Relaxed structures from a DFT study of these cases:
- a Ge dangling bond (backed by three O) with added F near the interface of nitrided GeO2 on Ge(001)
- a Ge dangling bond (backed by three O) near the interface of nitrided GeO2 on Ge(001)

They can include metastable forms and reference structures, such as a clean host or a free molecule. Learned potentials proposed many of the starting structures, and made any amorphous part.

A periodic cell (FGe125H4N8O56, charge -1), relaxed in r2SCAN:
194
Lattice="11.3532 0 0 0 11.3532 0 0.4159 -0.037 28.0251" pbc="T T T"
O 0.106 6.217 0.135
O 5.627 5.477 0.225
O 5.625 11.289 0.176
Ge 4.518 9.998 0.723
Ge 1.207 0.954 0.833
Ge 6.907 6.579 0.82
Ge 10.652 10.61 0.943
Ge 9.574 3.583 1.043
Ge 4.444 4.405 1.029
Ge 1.467 7.048 0.98
Ge 7.736 1.928 1.201
Ge 5.851 8.453 2.097
Ge 0.175 2.733 2.212
Ge 8.623 5.539 2.224
Ge 0.167 8.687 2.218
Ge 2.968 11.257 2.204
Ge 8.808 0.072 2.335
Ge 5.818 2.851 2.357
Ge 2.912 5.68 2.395
Ge 10.067 7.109 3.533
Ge 7.309 9.876 3.55
Ge 4.384 1.348 3.637
Ge 1.533 4.17 3.687
Ge 4.413 7.148 3.672
Ge 10.161 1.437 3.822
Ge 7.223 4.269 3.797
Ge 1.618 9.912 3.755
Ge 0.119 5.669 5.022
Ge 8.677 8.482 5.041
Ge 5.862 11.288 5.01
Ge 2.98 2.772 5.094
Ge 5.812 5.726 5.133
Ge 3.027 8.506 5.149
Ge 8.682 2.849 5.166
Ge 0.209 11.341 5.171
Ge 7.254 1.367 6.489
Ge 4.395 4.239 6.493
Ge 10.092 4.294 6.537
Ge 1.575 7.041 6.486
Ge 7.256 7.127 6.529
Ge 4.458 9.934 6.524
Ge 10.102 9.897 6.503
Ge 1.593 1.405 6.585
Ge 5.832 2.811 7.889
Ge 2.988 5.644 7.94
Ge 8.676 5.706 7.935
Ge 0.174 8.475 7.906
Ge 3.032 11.335 7.948
Ge 8.683 11.329 7.925
Ge 0.158 2.855 7.955
Ge 5.846 8.521 7.969
Ge 4.43 1.411 9.344
Ge 7.242 4.262 9.299
Ge 1.609 9.88 9.336
Ge 10.083 1.421 9.371
Ge 1.582 4.243 9.386
Ge 4.411 7.077 9.377
Ge 10.109 7.101 9.353
Ge 7.279 9.936 9.37
Ge 0.185 11.303 10.729
Ge 5.85 0.01 10.755
Ge 3.014 2.806 10.772
Ge 8.637 2.891 10.755
Ge 5.851 5.645 10.772
Ge 0.172 5.696 10.771
Ge 3.005 8.495 10.828
Ge 8.696 8.51 10.77
Ge 1.616 1.336 12.159
Ge 7.192 1.487 12.165
Ge 4.433 4.215 12.193
Ge 10.062 4.331 12.171
Ge 7.287 7.083 12.184
Ge 4.481 9.938 12.208
Ge 10.129 9.904 12.182
Ge 1.568 7.065 12.255
Ge 8.674 0.069 13.44
Ge 11.473 2.797 13.418
Ge 3.029 5.601 13.608
Ge 5.905 8.497 13.619
Ge 3.082 -0.011 13.653
Ge 5.769 2.814 13.716
Ge 8.695 5.764 13.696
Ge 11.476 8.469 13.693
Ge 10.048 1.466 14.865
Ge 1.512 4.106 14.865
Ge 7.347 10.049 14.914
Ge 7.282 4.248 15.016
Ge 4.46 7.055 14.997
Ge 1.642 9.9 15.001
Ge 4.374 1.386 15.267
Ge 9.988 7.223 15.304
Ge 11.562 0.105 16.163
Ge 0.335 5.707 16.25
Ge 8.726 2.861 16.359
Ge 6.013 5.802 16.411
Ge 2.766 8.146 16.353
Ge 2.512 2.571 16.533
O 1.714 6.754 16.539
Ge 9.041 9.286 16.515
Ge 5.968 11.284 16.513
O 7.199 7.065 16.887
N 1.205 1.353 17.206
H 9.664 3.702 17.217
N 10.446 10.336 17.179
O 4.952 10.13 17.416
Ge 7.244 1.591 17.806
O 11.539 4.778 17.78
O 5.716 2.508 18.013
N 2.961 3.647 18.024
O 5.386 5.28 17.984
O 3.175 8.219 18.065
N 8.071 9.403 18.119
Ge 7.311 7.789 18.503
Ge 4.704 3.794 18.614
Ge 4.54 9.034 18.729
Ge 1.561 0.651 18.847
O 11.19 7.879 18.8
Ge 11.105 9.624 18.767
O 1.381 10.255 18.757
Ge 1.548 4.486 18.871
O 3.239 0.947 19.209
O 5.732 7.861 19.201
N 8.223 1.135 19.342
O 8.372 6.809 19.433
Ge 8.438 10.622 19.509
O 1.862 6.029 19.615
O 8.584 4.022 19.84
O 10.05 10.191 20.058
O 0.487 0.934 20.186
O 0.938 3.585 20.219
Ge 0.457 6.931 20.164
O 4.151 9.749 20.255
O 4.858 3.8 20.358
Ge 3.943 0.071 20.564
Ge 8.846 5.608 20.581
O 7.212 10.086 20.613
Ge 8.513 2.449 20.662
O 5.451 0.913 20.754
O 10.55 5.897 20.829
Ge 0.342 2.322 21.23
O 1.051 8.049 21.343
Ge 5.456 2.537 21.43
O 9.984 2.362 21.627
O 7.162 2.677 21.798
O 2.928 0.18 21.951
O 7.915 5.703 22.063
Ge 7.248 9.989 22.36
O 8.12 8.482 22.6
O 1.325 2.3 22.686
O 4.326 2.551 22.771
O 5.581 7.312 22.91
H 5.852 10.073 22.924
Ge 2.884 1.564 23.042
Ge 1.442 7.583 22.997
O 8.311 11.277 22.951
O 1.527 5.844 23.06
Ge 7.298 7.018 23.053
O 2.991 8.28 23.441
O 11.476 8.43 23.818
Ge 4.28 7.275 24.104
O 3.881 5.616 24.364
O 3.076 0.754 24.569
Ge 2.158 5.036 24.598
Ge 8.574 0.078 24.681
O 7.537 6.783 24.745
F 0.635 4.162 24.768
O 9.34 1.622 25.015
O 2.947 3.433 25.149
Ge 11.067 9.438 25.17
O 9.39 9.966 25.204
O 0.469 11.031 25.212
O 6.944 -0.017 25.381
H 7.072 4.084 25.432
O 4.802 8.1 25.593
N 8.024 4.222 25.747
O 10.215 6.021 25.671
O 1.748 6.387 25.711
Ge 2.068 0.034 25.802
Ge 8.497 5.947 25.916
O 2.566 9.774 26.239
O 5.102 1.924 26.308
Ge 8.911 2.759 26.305
Ge 11.587 6.691 26.487
Ge 3.479 2.596 26.565
O 11.323 8.439 26.594
Ge 6.411 0.88 26.794
Ge 3.863 8.791 26.896
N 2.277 1.266 27.131
O 10.246 3.383 27.285
N 7.864 1.75 27.413
O 8.2 6.913 27.364
H 10.44 10.32 27.611
O 3.66 3.691 27.934
O 3.141 7.513 27.874

A periodic cell (FGe125H4N8O56, charge -1), relaxed in r2SCAN:
194
Lattice="11.3532 0 0 0 11.3532 0 0.4159 -0.037 28.0251" pbc="T T T"
O 5.501 0.062 0.16
O 5.654 5.502 0.246
O 0.125 6.372 0.152
Ge 6.921 6.629 0.819
Ge 4.507 10.058 0.762
Ge 1.212 0.969 0.869
Ge 9.568 3.545 1
Ge 4.463 4.432 1.028
Ge 1.527 7.124 0.958
Ge 10.675 10.587 0.952
Ge 7.707 1.914 1.174
Ge 5.864 8.491 2.104
Ge 0.164 2.747 2.218
Ge 8.657 5.551 2.17
Ge 8.813 0.069 2.308
Ge 0.223 8.712 2.258
Ge 2.963 11.278 2.253
Ge 5.82 2.857 2.354
Ge 2.923 5.708 2.377
Ge 10.099 7.109 3.514
Ge 7.327 9.889 3.558
Ge 4.396 1.367 3.655
Ge 1.543 4.19 3.671
Ge 4.426 7.164 3.668
Ge 10.156 1.434 3.812
Ge 7.249 4.288 3.763
Ge 1.638 9.93 3.807
Ge 0.131 5.674 5.02
Ge 8.7 8.479 5.03
Ge 5.877 11.298 5.017
Ge 2.984 2.792 5.091
Ge 5.834 5.735 5.114
Ge 0.206 0.003 5.185
Ge 8.686 2.858 5.151
Ge 3.049 8.508 5.168
Ge 7.266 1.377 6.487
Ge 4.411 4.251 6.484
Ge 10.103 4.293 6.528
Ge 1.586 7.041 6.489
Ge 7.274 7.13 6.52
Ge 4.478 9.938 6.532
Ge 10.109 9.896 6.506
Ge 1.601 1.42 6.585
Ge 5.837 2.814 7.885
Ge 3.001 5.644 7.938
Ge 8.686 5.704 7.927
Ge 0.183 8.473 7.907
Ge 3.038 11.338 7.944
Ge 8.69 11.33 7.922
Ge 0.164 2.859 7.956
Ge 5.864 8.519 7.968
Ge 4.438 1.409 9.341
Ge 7.252 4.259 9.293
Ge 1.62 9.878 9.332
Ge 10.093 1.416 9.369
Ge 1.594 4.242 9.383
Ge 4.424 7.075 9.373
Ge 10.118 7.094 9.351
Ge 7.29 9.934 9.369
Ge 8.643 2.883 10.748
Ge 0.192 11.294 10.727
Ge 5.855 0.001 10.751
Ge 3.019 2.799 10.769
Ge 5.86 5.638 10.767
Ge 0.181 5.687 10.77
Ge 3.014 8.488 10.823
Ge 8.703 8.503 10.767
Ge 1.621 1.326 12.155
Ge 7.199 1.477 12.158
Ge 4.44 4.207 12.186
Ge 10.069 4.317 12.167
Ge 7.293 7.074 12.18
Ge 4.489 9.925 12.205
Ge 10.137 9.893 12.18
Ge 1.578 7.056 12.252
Ge 8.678 0.056 13.435
Ge 11.474 2.778 13.418
Ge 3.037 5.588 13.606
Ge 5.909 8.48 13.619
Ge 3.085 11.325 13.644
Ge 5.772 2.8 13.704
Ge 8.701 5.751 13.688
Ge 11.481 8.451 13.69
Ge 10.052 1.442 14.871
Ge 1.524 4.082 14.857
Ge 7.363 10.024 14.909
Ge 7.286 4.233 15
Ge 4.467 7.037 15.004
Ge 1.647 9.881 14.994
Ge 4.384 1.362 15.252
Ge 9.999 7.194 15.303
Ge 11.566 0.073 16.17
Ge 8.726 2.85 16.35
Ge 0.344 5.672 16.251
Ge 6.027 5.778 16.411
Ge 2.761 8.127 16.35
Ge 2.522 2.538 16.516
Ge 9.06 9.259 16.513
Ge 5.98 11.264 16.499
O 1.7 6.745 16.551
O 7.229 7.022 16.895
N 1.212 1.327 17.198
H 9.66 3.693 17.21
N 10.465 10.295 17.197
O 4.943 10.15 17.427
Ge 7.236 1.582 17.789
O 11.548 4.725 17.774
O 5.694 2.456 18.039
N 2.974 3.637 17.98
O 5.42 5.242 17.986
O 3.164 8.229 18.059
N 8.062 9.389 18.095
Ge 7.314 7.774 18.499
Ge 4.7 3.771 18.605
Ge 4.538 9.033 18.723
Ge 11.102 9.599 18.809
O 1.37 10.255 18.816
Ge 1.52 0.655 18.861
Ge 1.57 4.453 18.856
O 11.223 7.861 18.885
O 5.722 7.842 19.17
O 3.189 0.965 19.258
N 8.196 1.126 19.332
O 8.386 6.844 19.47
Ge 8.413 10.612 19.485
O 1.896 5.996 19.584
O 8.486 4.012 19.788
O 0.365 0.952 20.131
O 10.008 10.165 20.068
O 1.087 3.51 20.233
Ge 0.498 6.859 20.209
O 4.136 9.732 20.254
O 4.801 3.788 20.353
Ge 8.865 5.57 20.537
O 7.135 10.101 20.543
Ge 3.893 0.045 20.581
Ge 8.432 2.453 20.643
O 10.592 5.732 20.715
O 5.39 0.892 20.825
Ge 11.628 2.328 21.197
Ge 5.374 2.535 21.445
O 1.069 7.846 21.486
O 9.921 2.444 21.591
O 7.087 2.697 21.787
O 2.851 0.134 21.954
O 8.021 5.684 22.067
Ge 7.209 9.98 22.287
O 8.184 8.526 22.451
O 1.186 2.236 22.702
O 4.191 2.567 22.757
O 8.181 -0.012 22.872
H 5.825 9.969 22.885
Ge 2.769 1.53 23.011
Ge 7.504 7.042 23.044
O 5.767 7.266 23.02
O 1.941 5.668 23.154
Ge 1.396 7.497 23.188
O 3.083 8.059 23.544
O 0.779 9.168 23.727
F 11.204 6.875 23.893
Ge 4.493 7.322 24.222
Ge 8.521 0.109 24.594
O 2.953 0.824 24.586
Ge 2.604 5.14 24.672
O 8.002 6.952 24.687
O 4.283 5.667 24.781
O 9.232 1.682 24.929
O 9.412 10.009 24.988
Ge 11.121 9.557 25.054
O 2.681 3.457 25.215
O 6.919 -0.031 25.367
O 4.955 8.285 25.642
O 11.691 11.156 25.61
H 6.951 4.122 25.712
N 7.95 4.252 25.814
O 1.776 6.183 25.82
Ge 2.025 0.071 25.867
Ge 8.541 5.942 25.974
O 10.25 5.635 26.054
O 5.082 1.989 26.175
O 2.587 9.814 26.239
Ge 8.863 2.758 26.288
O 11.212 8.359 26.353
Ge 11.586 6.652 26.451
Ge 3.471 2.615 26.573
Ge 6.359 0.913 26.739
Ge 3.906 8.88 26.916
N 2.342 1.286 27.192
O 10.273 3.182 27.266
O 8.12 7.001 27.325
N 7.803 1.764 27.387
H 10.508 10.125 27.648
O 3.181 7.538 27.803
O 3.714 3.784 27.855

A periodic cell (FGe125H4N8O56, net moment 1 μB), relaxed in r2SCAN:
194
Lattice="11.3532 0 0 0 11.3532 0 0.4159 -0.037 28.0251" pbc="T T T"
O 5.57 0.123 0.193
O 5.627 5.502 0.212
O 0.149 6.254 0.277
Ge 4.566 10.111 0.738
Ge 1.194 0.967 0.839
Ge 6.904 6.625 0.799
Ge 10.653 10.621 0.935
Ge 7.742 1.968 1.046
Ge 9.605 3.568 0.991
Ge 4.451 4.402 0.99
Ge 1.546 7.122 1.029
Ge 5.869 8.501 2.095
Ge 0.179 2.759 2.223
Ge 8.652 5.552 2.161
Ge 0.183 8.726 2.246
Ge 2.968 11.293 2.217
Ge 8.79 0.117 2.281
Ge 5.845 2.842 2.304
Ge 2.957 5.691 2.397
Ge 10.073 7.12 3.503
Ge 7.337 9.907 3.533
Ge 4.402 1.381 3.62
Ge 1.551 4.191 3.674
Ge 7.242 4.282 3.735
Ge 4.443 7.172 3.661
Ge 10.159 1.442 3.794
Ge 1.633 9.944 3.769
Ge 0.124 5.685 5.01
Ge 8.698 8.499 5.031
Ge 5.875 11.306 5
Ge 2.999 2.795 5.09
Ge 8.688 2.864 5.138
Ge 5.843 5.735 5.11
Ge 3.039 8.516 5.148
Ge 0.207 0.007 5.175
Ge 7.266 1.383 6.468
Ge 4.416 4.258 6.476
Ge 10.1 4.298 6.514
Ge 1.582 7.051 6.473
Ge 7.277 7.136 6.509
Ge 4.475 9.943 6.51
Ge 10.114 9.905 6.497
Ge 1.605 1.423 6.569
Ge 5.843 2.819 7.882
Ge 0.165 2.864 7.947
Ge 3 5.653 7.93
Ge 8.689 5.71 7.926
Ge 0.184 8.48 7.907
Ge 3.04 11.339 7.938
Ge 8.69 11.339 7.917
Ge 5.861 8.524 7.96
Ge 4.441 1.414 9.329
Ge 7.255 4.264 9.286
Ge 10.118 7.1 9.344
Ge 1.621 9.885 9.326
Ge 10.093 1.424 9.358
Ge 1.594 4.248 9.371
Ge 4.423 7.08 9.361
Ge 7.29 9.94 9.357
Ge 0.192 11.304 10.726
Ge 5.857 0.007 10.751
Ge 3.02 2.804 10.764
Ge 8.644 2.886 10.753
Ge 5.859 5.643 10.765
Ge 0.178 5.69 10.767
Ge 3.014 8.493 10.821
Ge 8.705 8.51 10.767
Ge 1.622 1.336 12.15
Ge 7.199 1.48 12.16
Ge 4.446 4.203 12.179
Ge 10.067 4.323 12.164
Ge 1.576 7.059 12.24
Ge 7.291 7.08 12.171
Ge 4.489 9.93 12.197
Ge 10.14 9.902 12.176
Ge 8.68 0.056 13.448
Ge 11.477 2.788 13.426
Ge 3.036 5.587 13.596
Ge 5.907 8.485 13.618
Ge 3.085 11.332 13.644
Ge 5.773 2.8 13.717
Ge 8.691 5.752 13.686
Ge 11.489 8.46 13.69
Ge 10.051 1.454 14.872
Ge 1.534 4.089 14.86
Ge 7.351 10.027 14.912
Ge 7.287 4.234 15.009
Ge 4.46 7.036 14.983
Ge 1.658 9.887 14.996
Ge 4.381 1.358 15.259
Ge 9.994 7.202 15.275
Ge 11.566 0.077 16.17
Ge 0.347 5.7 16.231
Ge 8.726 2.852 16.363
Ge 6.006 5.782 16.405
Ge 2.783 8.136 16.365
Ge 2.515 2.534 16.534
Ge 9.05 9.254 16.515
Ge 5.974 11.256 16.519
O 1.675 6.794 16.559
O 7.17 7.062 16.872
N 1.21 1.319 17.213
H 9.661 3.694 17.222
N 10.463 10.288 17.179
O 4.974 10.104 17.44
Ge 7.237 1.577 17.799
O 11.531 4.773 17.753
O 5.707 2.486 18.019
N 2.947 3.602 18.028
O 5.363 5.26 17.971
O 3.22 8.172 18.071
N 8.093 9.356 18.12
Ge 7.331 7.743 18.504
Ge 4.691 3.773 18.613
Ge 4.574 8.999 18.75
Ge 11.109 9.597 18.784
O 1.391 10.217 18.752
Ge 1.57 0.613 18.854
Ge 1.519 4.428 18.854
O 11.226 7.857 18.88
O 3.246 0.912 19.223
O 5.768 7.833 19.239
N 8.218 1.106 19.32
O 8.409 6.708 19.355
Ge 8.431 10.598 19.497
O 1.869 5.944 19.637
O 8.621 3.959 19.81
O 0.78 3.524 20.133
O 10.043 10.174 20.06
O 0.52 0.859 20.217
Ge 0.486 6.866 20.204
O 4.148 9.71 20.271
O 4.831 3.786 20.357
Ge 8.869 5.543 20.548
Ge 3.94 0.032 20.579
O 7.166 10.114 20.574
Ge 8.488 2.404 20.654
O 5.428 0.894 20.799
O 10.556 5.871 20.874
Ge 11.643 2.27 21.213
Ge 5.429 2.53 21.44
O 1.168 7.858 21.451
O 9.943 2.26 21.626
O 7.138 2.666 21.78
O 2.919 0.126 21.972
O 7.917 5.602 22.015
Ge 7.23 9.892 22.31
O 8.14 8.387 22.375
O 1.297 2.314 22.651
O 4.261 2.573 22.759
H 5.834 9.9 22.879
Ge 2.838 1.547 22.999
Ge 7.41 6.946 23.012
O 5.674 7.222 22.961
O 8.257 11.141 22.996
Ge 1.511 7.42 23.106
O 1.63 5.646 23.284
O 3.062 8.097 23.558
O 11.539 8.236 23.914
Ge 4.474 7.286 24.224
O 3.012 0.86 24.584
O 4.148 5.619 24.645
O 7.804 6.89 24.678
Ge 8.531 11.247 24.733
F 10.228 3.595 24.799
Ge 2.479 5.101 24.753
O 9.373 1.343 25.082
O 2.625 3.421 25.223
Ge 11.087 9.338 25.192
O 9.392 9.762 25.182
O 0.486 10.931 25.172
O 6.904 11.193 25.458
O 4.953 8.163 25.672
Ge 2.057 0.01 25.782
O 10.251 6.024 25.814
O 1.759 6.188 25.904
Ge 9.19 2.865 26.034
N 7.976 4.267 25.977
Ge 8.512 5.969 25.963
O 2.684 9.778 26.122
O 5.083 1.948 26.196
Ge 3.462 2.549 26.549
H 7.109 4.115 26.473
Ge 11.609 6.667 26.627
Ge 6.454 0.961 26.74
O 11.466 8.425 26.653
Ge 3.944 8.871 26.93
N 2.28 1.227 27.131
N 7.908 1.87 27.274
O 10.425 3.234 27.323
O 8.117 7.037 27.328
H 10.473 10.314 27.592
O 3.684 3.725 27.844
O 3.158 7.583 27.852

A periodic cell (FGe125H4N8O56, net moment 1 μB), relaxed in r2SCAN:
194
Lattice="11.3532 0 0 0 11.3532 0 0.4159 -0.037 28.0251" pbc="T T T"
O 0.01 6.275 0.037
O 5.837 10.946 0.05
O 5.563 5.514 0.178
Ge 4.528 9.904 0.663
Ge 1.21 0.906 0.832
Ge 6.881 6.562 0.777
Ge 4.37 4.378 0.867
Ge 1.413 7.005 0.922
Ge 10.634 10.602 0.95
Ge 9.584 3.556 0.997
Ge 7.765 1.876 1.167
Ge 5.822 8.396 2.096
Ge 0.17 2.698 2.197
Ge 5.786 2.832 2.23
Ge 8.618 5.514 2.17
Ge 0.163 8.669 2.194
Ge 3.005 11.229 2.163
Ge 2.864 5.612 2.326
Ge 8.802 0.045 2.362
Ge 10.057 7.088 3.498
Ge 7.281 9.847 3.532
Ge 4.395 1.345 3.589
Ge 4.373 7.081 3.628
Ge 1.513 4.139 3.674
Ge 7.195 4.235 3.718
Ge 1.64 9.887 3.716
Ge 10.159 1.42 3.82
Ge 0.107 5.657 5.008
Ge 8.671 8.465 5.022
Ge 5.859 11.284 4.993
Ge 2.984 2.753 5.072
Ge 8.664 2.843 5.136
Ge 5.8 5.689 5.095
Ge 3.024 8.472 5.126
Ge 0.226 11.32 5.151
Ge 7.252 1.36 6.472
Ge 4.393 4.222 6.478
Ge 10.075 4.285 6.516
Ge 1.565 7.03 6.473
Ge 7.245 7.105 6.495
Ge 4.453 9.918 6.496
Ge 10.103 9.885 6.478
Ge 1.6 1.391 6.567
Ge 5.835 2.806 7.889
Ge 0.158 2.85 7.94
Ge 2.991 5.64 7.933
Ge 8.668 5.703 7.927
Ge 0.173 8.475 7.903
Ge 3.038 11.324 7.944
Ge 8.691 11.327 7.914
Ge 5.851 8.516 7.954
Ge 4.435 1.408 9.34
Ge 7.241 4.263 9.299
Ge 10.101 7.105 9.343
Ge 1.609 9.885 9.333
Ge 10.087 1.423 9.363
Ge 1.582 4.243 9.375
Ge 4.416 7.08 9.367
Ge 7.283 9.937 9.359
Ge 0.195 11.318 10.744
Ge 5.862 0.017 10.767
Ge 3.023 2.814 10.777
Ge 8.647 2.898 10.765
Ge 0.171 5.705 10.769
Ge 5.858 5.657 10.786
Ge 3.013 8.506 10.83
Ge 8.703 8.522 10.78
Ge 1.63 1.357 12.173
Ge 7.2 1.505 12.178
Ge 4.441 4.226 12.203
Ge 10.067 4.349 12.178
Ge 1.57 7.08 12.247
Ge 7.293 7.101 12.196
Ge 10.138 9.922 12.193
Ge 4.488 9.95 12.214
Ge 11.497 2.833 13.444
Ge 8.687 0.086 13.473
Ge 3.025 5.622 13.62
Ge 5.907 8.516 13.646
Ge 3.104 0.016 13.68
Ge 5.786 2.841 13.749
Ge 8.705 5.784 13.72
Ge 11.503 8.495 13.715
Ge 10.064 1.508 14.876
Ge 1.534 4.138 14.904
Ge 7.336 10.079 14.937
Ge 4.446 7.074 15.004
Ge 1.665 9.934 15.03
Ge 7.295 4.281 15.054
Ge 4.396 1.415 15.303
Ge 10.013 7.248 15.309
Ge 0.239 0.167 16.195
Ge 0.368 5.75 16.309
Ge 8.753 2.893 16.39
Ge 5.993 5.84 16.441
Ge 2.801 8.197 16.424
Ge 9.059 9.325 16.523
Ge 2.542 2.618 16.598
O 1.744 6.803 16.57
Ge 5.992 11.32 16.583
O 7.075 7.21 16.844
H 9.711 3.744 17.218
N 10.451 10.396 17.17
N 1.235 1.399 17.254
O 4.99 10.148 17.465
O 11.58 4.826 17.836
Ge 7.29 1.633 17.869
O 5.779 2.594 17.992
O 5.393 5.339 18.028
N 2.999 3.688 18.092
O 3.208 8.272 18.133
N 8.115 9.424 18.128
Ge 7.278 7.842 18.493
Ge 4.756 3.831 18.679
O 11.179 7.921 18.675
Ge 11.126 9.673 18.747
O 1.402 10.293 18.712
Ge 4.543 9.128 18.835
Ge 1.636 0.676 18.89
Ge 1.58 4.517 18.947
O 3.329 0.947 19.182
O 8.317 6.684 19.234
O 5.743 7.944 19.284
N 8.305 1.154 19.373
Ge 8.476 10.645 19.518
O 1.856 6.09 19.666
O 8.731 4.007 19.844
Ge 0.423 7.014 20.075
O 10.093 10.216 20.062
O 0.646 0.941 20.29
O 0.933 3.632 20.278
O 4.14 9.869 20.347
O 4.954 3.816 20.415
Ge 8.838 5.636 20.506
O 7.227 10.035 20.558
Ge 4.001 0.223 20.656
O 5.573 0.98 20.71
Ge 8.678 2.451 20.706
O 10.502 6.063 20.809
O 0.962 8.293 21.14
Ge 0.526 2.326 21.354
Ge 5.617 2.562 21.491
O 10.134 2.334 21.684
O 7.329 2.722 21.82
O 3.045 0.537 22.025
O 7.851 5.77 21.951
Ge 7.158 10.029 22.301
O 7.995 8.526 22.684
O 8.237 -0.012 22.802
O 1.495 2.465 22.799
O 5.47 7.243 22.833
Ge 1.28 7.944 22.818
H 5.751 10.142 22.832
O 4.649 2.566 22.922
O 1.105 6.186 22.902
Ge 7.205 7.013 23.001
O 2.912 8.366 23.294
Ge 3.084 1.781 23.405
O 11.39 8.818 23.667
Ge 4.153 7.317 23.977
O 3.576 5.65 24.172
Ge 1.839 5.492 24.336
Ge 8.483 0.222 24.518
O 3.139 0.346 24.524
O 7.393 6.627 24.672
F 0.885 4.181 24.834
O 9.257 1.757 24.857
O 3.129 2.912 24.917
Ge 10.922 9.616 25.137
O 9.26 10.131 25.123
O 6.85 0.12 25.2
O 0.392 11.141 25.365
H 6.997 4.017 25.494
O 4.655 8.048 25.499
O 10.118 5.969 25.61
O 1.515 6.72 25.55
Ge 2.071 11.296 25.821
N 7.897 4.182 25.929
Ge 8.391 5.907 25.89
Ge 8.896 2.728 26.293
Ge 11.381 6.82 26.448
O 2.373 9.654 26.378
Ge 3.531 2.437 26.531
O 10.986 8.52 26.507
O 5.179 1.84 26.729
Ge 6.506 0.734 26.801
Ge 3.765 8.703 26.87
N 2.295 1.19 27.144
O 10.253 3.363 27.237
O 8.137 6.934 27.302
N 8.01 1.549 27.378
H 10.397 10.346 27.63
O 3.619 3.807 27.65
O 3.121 7.357 27.809
